Relaxed structures: P-3m1 Ti2O(0001) on Fm-3m Au(111)

1 cell of Ti2O(0001) on 1 of Au(111), with [2-1-10] along [10-1]; the film is strained by −1.4% and −1.4% in the plane and +1.1% along its normal. The learned potential PET-MAD placed the film on the substrate, for up to three pairs of terminations. DFT then relaxed up to 6 Å on each side of the interface, with the rest of the substrate held and the rest of the film rigid, and the same atoms of each slab alone.

The interface (5 Au, 3 O and 6 Ti atoms), relaxed in r2SCAN+rVV10:
14
Lattice="2.9074 0 0 -1.4537 2.5178 0 0 0 38.4" pbc="T T F"
Au 0.001 1.676 6.827
Au 1.454 2.514 9.255
Au 1.454 0.839 11.626
Au 0.023 1.676 13.996
Au -1.417 2.515 16.421
Ti 1.51 0.826 18.619
Ti 0.054 1.667 20.823
O -1.399 2.506 22.151
Ti 1.509 0.828 23.467
Ti 0.048 1.672 25.693
O -1.406 2.511 27.01
Ti 1.502 0.831 28.296
Ti 0.047 1.674 30.648
O -1.407 2.513 31.553

The strained slab of P-3m1 Ti2O(0001) alone (3 O and 6 Ti atoms), relaxed in r2SCAN+rVV10:
9
Lattice="2.9074 0 0 -1.4537 2.5178 0 0 0 26.88" pbc="T T F"
Ti 1.479 0.846 6.989
Ti 0.038 1.678 9.186
O -1.415 2.517 10.51
Ti 1.495 0.837 11.831
Ti 0.036 1.68 14.054
O 0.036 0.001 15.372
Ti 1.49 0.84 16.657
Ti 0.034 1.683 19.01
O 0.034 0.004 19.914
